Relaxed structures from a DFT study of Rh vacancy in Rh (Fm-3m)

They can include metastable forms and reference structures, such as a clean host or a free molecule. Learned potentials proposed many of the starting structures, and made any amorphous part.

A periodic cell (Rh215), relaxed in r2SCAN:
215
Lattice="0 11.4064 11.4064 11.4064 0 11.4064 11.4064 11.4064 0" pbc="T T T"
Rh 1.872 1.872 0
Rh 3.797 3.797 0
Rh 5.703 5.703 0
Rh 7.609 7.609 0
Rh 9.535 9.535 0
Rh 1.872 0 1.872
Rh 0 1.872 1.872
Rh 3.796 1.9 1.9
Rh 1.9 3.796 1.9
Rh 5.704 3.803 1.901
Rh 3.803 5.704 1.901
Rh 7.604 5.702 1.901
Rh 5.702 7.604 1.901
Rh 9.506 7.61 1.9
Rh 7.61 9.506 1.9
Rh 11.406 9.535 1.872
Rh 9.535 11.406 1.872
Rh 3.797 0 3.797
Rh 1.9 1.9 3.796
Rh 5.704 1.901 3.803
Rh 0 3.797 3.797
Rh 3.799 3.799 3.799
Rh 7.604 3.802 3.802
Rh 1.901 5.704 3.803
Rh 5.703 5.703 3.802
Rh 9.505 5.702 3.803
Rh 3.802 7.604 3.802
Rh 7.607 7.607 3.799
Rh 11.406 7.609 3.797
Rh 5.702 9.505 3.803
Rh 9.506 9.506 3.796
Rh 7.609 11.406 3.797
Rh 11.406 11.406 3.782
Rh 5.703 0 5.703
Rh 3.803 1.901 5.704
Rh 7.604 1.901 5.702
Rh 1.901 3.803 5.704
Rh 5.703 3.802 5.703
Rh 9.505 3.803 5.702
Rh 0 5.703 5.703
Rh 3.802 5.703 5.703
Rh 7.604 5.703 5.703
Rh 11.406 5.703 5.703
Rh 1.901 7.604 5.702
Rh 5.703 7.604 5.703
Rh 9.505 7.604 5.704
Rh 13.308 7.604 5.704
Rh 3.803 9.505 5.702
Rh 7.604 9.505 5.704
Rh 11.406 9.506 5.699
Rh 15.209 9.505 5.704
Rh 5.703 11.406 5.703
Rh 9.506 11.406 5.699
Rh 13.307 11.406 5.699
Rh 7.604 13.308 5.704
Rh 11.406 13.307 5.699
Rh 9.505 15.209 5.704
Rh 7.609 0 7.609
Rh 5.702 1.901 7.604
Rh 9.506 1.9 7.61
Rh 3.802 3.802 7.604
Rh 7.607 3.799 7.607
Rh 11.406 3.797 7.609
Rh 1.901 5.702 7.604
Rh 5.703 5.703 7.604
Rh 9.505 5.704 7.604
Rh 13.308 5.704 7.604
Rh 0 7.609 7.609
Rh 3.799 7.607 7.607
Rh 7.604 7.604 7.604
Rh 11.406 7.606 7.606
Rh 15.209 7.604 7.604
Rh 1.9 9.506 7.61
Rh 5.704 9.505 7.604
Rh 9.506 9.506 7.603
Rh 13.307 9.506 7.603
Rh 17.109 9.505 7.604
Rh 3.797 11.406 7.609
Rh 7.606 11.406 7.606
Rh 11.406 11.406 7.602
Rh 15.207 11.406 7.606
Rh 5.704 13.308 7.604
Rh 9.506 13.307 7.603
Rh 13.307 13.307 7.603
Rh 7.604 15.209 7.604
Rh 11.406 15.207 7.606
Rh 9.505 17.109 7.604
Rh 9.535 0 9.535
Rh 7.61 1.9 9.506
Rh 11.406 1.872 9.535
Rh 5.702 3.803 9.505
Rh 9.506 3.796 9.506
Rh 3.803 5.702 9.505
Rh 7.604 5.704 9.505
Rh 11.406 5.699 9.506
Rh 15.209 5.704 9.505
Rh 1.9 7.61 9.506
Rh 5.704 7.604 9.505
Rh 9.506 7.603 9.506
Rh 13.307 7.603 9.506
Rh 17.109 7.604 9.505
Rh 0 9.535 9.535
Rh 3.796 9.506 9.506
Rh 7.603 9.506 9.506
Rh 11.406 9.505 9.505
Rh 15.209 9.506 9.506
Rh 1.872 11.406 9.535
Rh 5.699 11.406 9.506
Rh 9.505 11.406 9.505
Rh 13.308 11.406 9.505
Rh 17.114 11.406 9.506
Rh 7.603 13.307 9.506
Rh 11.406 13.308 9.505
Rh 15.209 13.307 9.506
Rh 5.704 15.209 9.505
Rh 9.506 15.209 9.506
Rh 13.307 15.209 9.506
Rh 7.604 17.109 9.505
Rh 11.406 17.114 9.506
Rh 9.535 1.872 11.406
Rh 7.609 3.797 11.406
Rh 11.406 3.782 11.406
Rh 5.703 5.703 11.406
Rh 9.506 5.699 11.406
Rh 13.307 5.699 11.406
Rh 3.797 7.609 11.406
Rh 7.606 7.606 11.406
Rh 11.406 7.602 11.406
Rh 15.207 7.606 11.406
Rh 1.872 9.535 11.406
Rh 5.699 9.506 11.406
Rh 9.505 9.505 11.406
Rh 13.308 9.505 11.406
Rh 17.114 9.506 11.406
Rh 3.782 11.406 11.406
Rh 7.602 11.406 11.406
Rh 11.406 11.406 11.406
Rh 15.21 11.406 11.406
Rh 19.031 11.406 11.406
Rh 5.699 13.307 11.406
Rh 9.505 13.308 11.406
Rh 13.308 13.308 11.406
Rh 17.114 13.307 11.406
Rh 7.606 15.207 11.406
Rh 11.406 15.21 11.406
Rh 15.207 15.207 11.406
Rh 9.506 17.114 11.406
Rh 13.307 17.114 11.406
Rh 11.406 19.031 11.406
Rh 7.604 5.704 13.308
Rh 11.406 5.699 13.307
Rh 5.704 7.604 13.308
Rh 9.506 7.603 13.307
Rh 13.307 7.603 13.307
Rh 7.603 9.506 13.307
Rh 11.406 9.505 13.308
Rh 15.209 9.506 13.307
Rh 5.699 11.406 13.307
Rh 9.505 11.406 13.308
Rh 13.308 11.406 13.308
Rh 17.114 11.406 13.307
Rh 7.603 13.307 13.307
Rh 11.406 13.308 13.308
Rh 15.209 13.307 13.307
Rh 19.016 13.307 13.307
Rh 9.506 15.209 13.307
Rh 13.307 15.209 13.307
Rh 17.109 15.209 13.308
Rh 20.912 15.203 13.307
Rh 11.406 17.114 13.307
Rh 15.209 17.109 13.308
Rh 13.307 19.016 13.307
Rh 15.203 20.912 13.307
Rh 9.505 5.704 15.209
Rh 7.604 7.604 15.209
Rh 11.406 7.606 15.207
Rh 5.704 9.505 15.209
Rh 9.506 9.506 15.209
Rh 13.307 9.506 15.209
Rh 7.606 11.406 15.207
Rh 11.406 11.406 15.21
Rh 15.207 11.406 15.207
Rh 9.506 13.307 15.209
Rh 13.307 13.307 15.209
Rh 17.109 13.308 15.209
Rh 20.912 13.307 15.203
Rh 11.406 15.207 15.207
Rh 15.209 15.209 15.209
Rh 19.013 15.206 15.206
Rh 13.308 17.109 15.209
Rh 17.11 17.11 15.209
Rh 15.206 19.013 15.206
Rh 13.307 20.912 15.203
Rh 9.505 7.604 17.109
Rh 7.604 9.505 17.109
Rh 11.406 9.506 17.114
Rh 9.506 11.406 17.114
Rh 13.307 11.406 17.114
Rh 11.406 13.307 17.114
Rh 15.209 13.308 17.109
Rh 13.308 15.209 17.109
Rh 17.11 15.209 17.11
Rh 15.209 17.11 17.11
Rh 19.01 17.11 17.11
Rh 17.11 19.01 17.11
Rh 11.406 11.406 19.031
Rh 13.307 13.307 19.016
Rh 15.206 15.206 19.013
Rh 17.11 17.11 19.01
Rh 19.013 19.013 19.013
Rh 20.912 20.912 19.016
Rh 15.203 13.307 20.912
Rh 13.307 15.203 20.912
Rh 20.912 19.016 20.912
Rh 19.016 20.912 20.912
